Relaxed structures: Pnma Sr2Sn(001) on I4mm BaSrTi2O6(110) [perovskite (100)]

2 cells of Sr2Sn(001) on 3 of BaSrTi2O6(110), with [010] along [1-11]; the film is strained by +4.5% and +0.0% in the plane and −1.7% along its normal. The learned potential PET-MAD placed the film on the substrate, for up to three pairs of terminations. DFT then relaxed up to 6 Å on each side of the interface, with the rest of the substrate held and the rest of the film rigid, and the same atoms of each slab alone.

The interface (15 Ba, 90 O, 20 Sn, 55 Sr and 30 Ti atoms), relaxed in r2SCAN+rVV10:
210
Lattice="5.5915 0 0 -0.0865 16.7743 0 0 0 56" pbc="T T F"
O 2.719 0.034 6.684
Ba 2.768 2.816 6.674
O 5.54 2.867 6.684
O 2.69 5.625 6.684
Ba 2.739 8.408 6.674
O 5.511 8.458 6.684
O 2.662 11.217 6.684
Ba 2.711 13.999 6.674
O 5.483 14.05 6.684
Sr 0 0.008 6.959
Sr -0.028 5.6 6.959
Sr -0.057 11.191 6.959
Ti 2.794 0.006 8.582
O 4.146 1.434 8.593
O 1.347 1.451 8.609
Ti -0.013 2.805 8.581
O 1.335 4.23 8.625
O 4.117 4.235 8.607
Ti 2.765 5.598 8.582
O 1.318 7.042 8.609
O 4.118 7.025 8.593
Ti -0.042 8.396 8.581
O 1.307 9.822 8.625
O 4.088 9.827 8.607
Ti 2.736 11.189 8.582
O 1.289 12.634 8.609
O 4.089 12.617 8.593
Ti -0.071 13.988 8.581
O 1.278 15.413 8.625
O 4.059 15.418 8.607
Ba 5.572 0.024 10.639
O 2.752 0.059 10.612
Sr 2.778 2.807 10.634
O 5.513 2.838 10.612
Ba 5.543 5.615 10.639
O 2.723 5.651 10.612
Sr 2.749 8.399 10.634
O 5.485 8.43 10.612
O 2.695 11.242 10.612
Ba 5.514 11.206 10.639
Sr 2.72 13.99 10.634
O 5.456 14.021 10.612
Ti 2.797 -0.001 12.568
O 1.331 1.457 12.568
O 4.134 1.45 12.563
Ti -0.013 2.795 12.568
O 1.324 4.246 12.573
O 4.112 4.253 12.568
Ti 2.768 5.59 12.568
O 1.302 7.048 12.568
O 4.105 7.042 12.563
Ti -0.042 8.386 12.568
O 1.295 9.837 12.573
O 4.084 9.844 12.568
Ti 2.739 11.182 12.568
O 1.274 12.64 12.568
O 4.076 12.633 12.563
Ti -0.071 13.977 12.568
O 1.266 15.429 12.573
O 4.055 15.436 12.568
O 2.739 0.049 14.54
Sr 5.584 0.007 14.54
Ba 2.758 2.819 14.54
O 5.528 2.852 14.54
O 2.711 5.64 14.54
Sr 5.556 5.598 14.54
Ba 2.729 8.411 14.54
O 5.499 8.443 14.54
O 2.682 11.232 14.54
Sr 5.527 11.19 14.54
Ba 2.7 14.002 14.54
O 5.47 14.035 14.54
Ti 2.797 -0.001 16.511
O 1.331 1.457 16.511
O 4.134 1.45 16.517
Ti -0.013 2.795 16.511
O 1.324 4.246 16.506
O 4.112 4.253 16.511
Ti 2.768 5.59 16.511
O 1.302 7.048 16.511
O 4.105 7.042 16.517
Ti -0.042 8.386 16.511
O 1.295 9.837 16.506
O 4.084 9.844 16.511
Ti 2.739 11.182 16.511
O 1.274 12.64 16.511
O 4.076 12.633 16.517
Ti -0.071 13.977 16.511
O 1.266 15.429 16.506
O 4.055 15.436 16.511
Ba 5.568 0.024 18.483
O 2.747 0.056 18.483
Sr 2.774 2.803 18.483
O 5.521 2.844 18.483
O 2.718 5.647 18.483
Ba 5.539 5.615 18.483
Sr 2.745 8.394 18.483
O 5.492 8.436 18.483
O 2.689 11.239 18.483
Ba 5.51 11.207 18.483
Sr 2.717 13.986 18.483
O 5.463 14.027 18.483
Ti 2.748 0.036 20.386
O 4.12 1.442 20.439
Ti 5.518 2.823 20.382
Ti 2.734 5.618 20.432
Ti 5.525 8.428 20.386
O 4.117 9.824 20.436
Ti 2.712 11.213 20.376
Ti 5.477 14.007 20.437
O 1.319 1.438 20.477
O 1.308 4.236 20.51
O 4.117 4.221 20.484
O 1.335 7.039 20.498
O 4.149 7.025 20.505
O 1.329 9.832 20.477
O 1.302 12.607 20.498
O 4.089 12.614 20.478
O 1.268 15.421 20.506
O 4.058 15.425 20.494
Sr 5.51 11.256 22.338
Sr 5.426 16.761 22.324
Ba 2.689 2.84 22.406
Sr 5.558 5.642 22.4
Ba 2.765 8.419 22.382
Ba 2.668 14.011 22.443
O 2.743 0.118 22.471
O 5.429 2.74 22.501
O 2.744 5.611 22.492
O 5.538 8.548 22.481
O 2.816 11.163 22.5
O 5.452 13.978 22.488
Ti 5.473 2.908 24.302
O 1.386 7.099 24.334
Ti 0.008 8.359 24.285
Ti 2.745 11.274 24.304
O 1.122 15.557 24.314
Ti 2.597 16.735 24.277
O 1.226 4.184 24.361
Ti 2.764 5.639 24.384
O 4.17 7.049 24.448
O 1.299 12.487 24.351
Ti 5.462 13.996 24.412
O 3.988 15.47 24.454
O 4.009 4.185 24.59
O 4.147 12.576 24.599
O 1.142 1.472 24.737
O 3.917 1.45 24.694
O 4.274 9.842 24.653
O 1.467 9.797 24.754
Sr 5.309 0.059 26.156
Sr 2.944 8.43 26.178
Sr 2.534 2.874 26.26
Sr 0.067 11.234 26.254
Sn 1.385 5.872 27.323
Sn 1.135 14.246 27.299
Sr 4.185 5.294 28.713
Sr 3.927 13.683 28.691
Sn 4.463 1.919 28.924
Sn 3.707 10.314 28.924
Sr 1.101 8.193 29.723
Sr 1.378 16.557 29.726
Sr 1.287 3.89 31.04
Sr 1.244 12.278 31.04
Sn 4.072 6.165 31.859
Sn 4.029 14.552 31.859
Sr 4.099 1.173 32.096
Sr 4.056 9.56 32.096
Sr 1.273 6.918 33.6
Sr 1.23 15.305 33.6
Sn 1.3 1.928 33.838
Sn 1.256 10.315 33.838
Sr 4.082 4.202 34.654
Sr 4.039 12.589 34.654
Sr 4.108 0.006 35.994
Sr 4.064 8.393 35.994
Sn 1.28 6.119 36.812
Sn 1.237 14.506 36.812
Sr 1.297 2.724 37.048
Sr 1.254 11.111 37.048
Sr 4.08 5.366 38.557
Sr 4.036 13.753 38.557
Sn 4.096 1.967 38.793
Sn 4.053 10.354 38.793
Sr 1.27 8.083 39.61
Sr 1.227 16.47 39.61
Sr 1.287 3.89 40.951
Sr 1.244 12.278 40.951
Sn 4.072 6.165 41.769
Sn 4.029 14.552 41.769
Sr 4.099 1.173 42.007
Sr 4.056 9.56 42.007
Sr 1.273 6.918 43.51
Sr 1.23 15.305 43.51
Sn 1.3 1.928 43.748
Sn 1.256 10.315 43.748
Sr 4.082 4.202 44.564
Sr 4.039 12.589 44.564
Sr 4.064 8.355 45.88
Sr 4.021 16.742 45.88
Sn 1.274 6.186 46.806
Sn 1.231 14.574 46.806
Sr 1.294 2.854 46.934
Sr 1.25 11.242 46.934
Sn 4.094 1.903 48.558
Sr 4.076 5.226 48.624
Sn 4.051 10.29 48.558
Sr 4.032 13.613 48.624
Sr 1.307 0.137 49.308
Sr 1.264 8.524 49.308

The strained slab of Pnma Sr2Sn(001) alone (20 Sn and 40 Sr atoms), relaxed in r2SCAN+rVV10:
60
Lattice="5.5915 0 0 -0.0865 16.7743 0 0 0 38.4" pbc="T T F"
Sr 4.066 7.804 7.701
Sr 4.023 16.192 7.707
Sr 1.295 2.745 8.411
Sn 1.276 6.079 8.429
Sr 1.251 11.13 8.411
Sn 1.233 14.463 8.433
Sr 4.078 5.115 10.082
Sr 4.035 13.498 10.083
Sn 4.097 1.767 10.186
Sn 4.053 10.15 10.185
Sr 1.268 7.999 11.116
Sr 1.222 16.385 11.118
Sr 1.29 3.768 12.437
Sr 1.247 12.155 12.437
Sn 4.075 6.042 13.255
Sn 4.032 14.429 13.255
Sr 4.102 1.05 13.493
Sr 4.059 9.437 13.493
Sr 1.276 6.795 14.996
Sr 1.233 15.182 14.996
Sn 1.303 1.805 15.234
Sn 1.26 10.192 15.234
Sr 4.085 4.079 16.05
Sr 4.042 12.467 16.05
Sr 4.068 8.27 17.391
Sr 4.024 16.657 17.391
Sn 1.284 5.996 18.208
Sn 1.24 14.383 18.208
Sr 1.3 2.601 18.445
Sr 1.257 10.989 18.445
Sr 4.083 5.243 19.954
Sr 4.04 13.63 19.954
Sn 4.1 1.844 20.19
Sn 4.056 10.231 20.19
Sr 1.274 7.96 21.007
Sr 1.23 16.347 21.007
Sr 1.29 3.768 22.347
Sr 1.247 12.155 22.347
Sn 4.075 6.042 23.166
Sn 4.032 14.429 23.166
Sr 4.102 1.05 23.403
Sr 4.059 9.437 23.403
Sr 1.276 6.795 24.906
Sr 1.233 15.182 24.906
Sn 1.303 1.805 25.144
Sn 1.26 10.192 25.144
Sr 4.085 4.079 25.961
Sr 4.042 12.467 25.961
Sr 4.067 8.232 27.276
Sr 4.024 16.62 27.276
Sn 1.277 6.064 28.203
Sn 1.234 14.451 28.203
Sr 1.297 2.731 28.331
Sr 1.254 11.119 28.331
Sn 4.097 1.78 29.954
Sr 4.079 5.103 30.02
Sn 4.054 10.167 29.954
Sr 4.036 13.49 30.02
Sr 1.31 0.014 30.704
Sr 1.267 8.401 30.704

The interface (15 Ba, 90 O, 20 Sn, 55 Sr and 30 Ti atoms), relaxed in r2SCAN+rVV10:
210
Lattice="5.5915 0 0 -0.0865 16.7743 0 0 0 56" pbc="T T F"
O 4.052 1.434 6.522
O 1.283 1.476 6.528
O 1.266 4.208 6.516
O 4.03 4.243 6.534
O 4.023 7.025 6.522
O 1.254 7.067 6.528
O 1.237 9.8 6.516
O 4.001 9.834 6.534
O 3.994 12.617 6.522
O 1.225 12.659 6.528
O 1.208 15.391 6.516
O 3.972 15.425 6.534
Ti 2.86 0.03 6.635
Ti 0.057 2.826 6.632
Ti 2.831 5.622 6.635
Ti 0.028 8.417 6.632
Ti 2.802 11.213 6.635
Ti -0.001 14.009 6.632
Ba 5.584 0.033 8.435
Sr 2.8 2.828 8.356
Ba 5.555 5.625 8.435
Sr 2.772 8.42 8.356
Ba 5.526 11.216 8.435
Sr 2.743 14.011 8.356
O 2.732 0.042 8.493
O 5.501 2.837 8.492
O 2.703 5.633 8.493
O 5.472 8.428 8.492
O 2.674 11.225 8.493
O 5.443 14.02 8.492
Ti 2.846 0.019 10.486
O 1.296 1.448 10.476
O 4.104 1.436 10.459
Ti 0.034 2.813 10.485
O 1.292 4.233 10.474
O 4.089 4.256 10.465
Ti 2.817 5.61 10.486
O 1.267 7.039 10.476
O 4.075 7.027 10.459
Ti 0.005 8.404 10.485
O 1.263 9.825 10.474
O 4.06 9.847 10.465
Ti 2.788 11.202 10.486
O 1.238 12.631 10.476
O 4.046 12.619 10.459
Ti -0.024 13.995 10.485
O 1.234 15.416 10.474
O 4.031 15.438 10.465
O 2.739 0.049 12.431
Sr 5.584 0.007 12.431
Ba 2.758 2.819 12.431
O 5.528 2.852 12.431
O 2.711 5.64 12.431
Sr 5.556 5.598 12.431
Ba 2.729 8.411 12.431
O 5.499 8.443 12.431
O 2.682 11.232 12.431
Sr 5.527 11.19 12.431
Ba 2.7 14.002 12.431
O 5.47 14.035 12.431
Ti 2.797 -0.001 14.402
O 1.331 1.457 14.402
O 4.134 1.45 14.408
Ti -0.013 2.795 14.402
O 1.324 4.246 14.397
O 4.112 4.253 14.402
Ti 2.768 5.59 14.402
O 1.302 7.048 14.402
O 4.105 7.042 14.408
Ti -0.042 8.386 14.402
O 1.295 9.837 14.397
O 4.084 9.844 14.402
Ti 2.739 11.182 14.402
O 1.274 12.64 14.402
O 4.076 12.633 14.408
Ti -0.071 13.977 14.402
O 1.266 15.429 14.397
O 4.055 15.436 14.402
Ba 5.568 0.024 16.374
O 2.747 0.056 16.374
Sr 2.774 2.803 16.374
O 5.521 2.844 16.374
O 2.718 5.647 16.374
Ba 5.539 5.615 16.374
Sr 2.745 8.394 16.374
O 5.492 8.436 16.374
O 2.689 11.239 16.374
Ba 5.51 11.207 16.374
Sr 2.717 13.986 16.374
O 5.463 14.027 16.374
Ti 2.797 -0.001 18.346
O 1.331 1.457 18.346
O 4.134 1.45 18.341
Ti -0.013 2.795 18.346
O 4.112 4.253 18.346
Ti 2.768 5.59 18.346
O 1.302 7.048 18.346
O 4.105 7.042 18.341
Ti -0.042 8.386 18.346
O 4.084 9.844 18.346
Ti 2.739 11.182 18.346
O 1.274 12.64 18.346
O 4.076 12.633 18.341
Ti -0.071 13.977 18.346
O 4.055 15.436 18.346
O 1.324 4.246 18.351
O 1.295 9.837 18.351
O 1.266 15.429 18.351
O 2.706 5.618 20.245
Ba 2.724 8.417 20.249
Sr 5.574 0.038 20.345
Ba 2.753 2.806 20.278
O 5.533 2.798 20.315
Sr 5.546 5.59 20.255
O 5.5 8.479 20.255
Sr 5.517 11.204 20.281
O 2.69 11.255 20.334
Ba 2.697 14.028 20.345
O 2.748 0.035 20.376
O 5.478 14.036 20.381
O 1.321 4.22 22.231
O 4.154 4.229 22.231
Ti 2.742 5.621 22.239
O 1.309 7.026 22.185
O 4.131 7.021 22.179
Ti 5.523 8.394 22.231
O 1.311 9.829 22.236
O 4.101 9.836 22.233
O 1.331 1.447 22.349
O 4.161 1.45 22.349
Ti 5.546 2.866 22.325
Ti 2.713 11.172 22.313
Ti 2.766 0.089 22.418
O 1.302 12.595 22.385
O 4.075 12.594 22.387
Ti 5.494 13.988 22.397
O 1.287 15.425 22.464
O 4.067 15.434 22.461
Sr 2.746 2.976 23.959
Sr 2.728 8.291 23.965
O 2.72 5.625 24.05
O 5.493 8.419 24.1
Ba 5.503 11.011 24.148
Sr 2.693 13.99 24.084
Ba 5.529 5.81 24.192
Ba 5.556 0.052 24.332
O 5.476 13.901 24.332
O 2.755 0.337 24.409
O 5.536 2.96 24.36
O 2.703 10.942 24.412
Sr 5.486 13.206 26.606
Sr 5.546 3.795 26.748
Sr 2.764 0.716 26.982
Sr 2.704 10.314 26.994
Sn 2.736 6.114 27.176
Sn 2.692 14.399 27.528
Sr 5.529 7.239 28.643
Sn 5.499 10.598 28.958
Sn 5.555 1.76 29.149
Sr 5.485 15.355 29.095
Sr 2.749 4.156 29.873
Sr 2.705 12.521 30.155
Sr 2.728 8.355 31.268
Sr 2.685 16.742 31.268
Sn 5.534 6.08 32.087
Sn 5.491 14.467 32.087
Sr 5.551 2.686 32.324
Sr 5.508 11.073 32.324
Sr 2.742 5.328 33.827
Sr 2.699 13.715 33.827
Sn 2.758 1.93 34.065
Sn 2.715 10.317 34.065
Sr 5.524 8.043 34.882
Sr 5.481 16.43 34.882
Sr 5.542 3.852 36.222
Sr 5.499 12.239 36.222
Sn 2.735 6.127 37.039
Sn 2.691 14.514 37.039
Sr 2.761 1.134 37.276
Sr 2.718 9.521 37.276
Sr 5.527 6.879 38.785
Sr 5.484 15.266 38.785
Sn 5.553 1.891 39.021
Sn 5.51 10.278 39.021
Sr 2.744 4.162 39.838
Sr 2.701 12.549 39.838
Sr 2.728 8.355 41.178
Sr 2.685 16.742 41.178
Sn 5.534 6.08 41.997
Sn 5.491 14.467 41.997
Sr 5.551 2.686 42.234
Sr 5.508 11.073 42.234
Sr 2.742 5.328 43.738
Sr 2.699 13.715 43.738
Sn 2.758 1.93 43.975
Sn 2.715 10.317 43.975
Sr 5.524 8.043 44.792
Sr 5.481 16.43 44.792
Sr 5.542 3.89 46.107
Sr 5.499 12.277 46.107
Sn 2.741 6.059 47.034
Sn 2.697 14.446 47.034
Sr 2.764 1.004 47.162
Sr 2.721 9.391 47.162
Sn 5.556 1.955 48.785
Sn 5.512 10.342 48.785
Sr 5.531 7.02 48.851
Sr 5.487 15.407 48.851
Sr 2.751 3.721 49.535
Sr 2.708 12.108 49.535
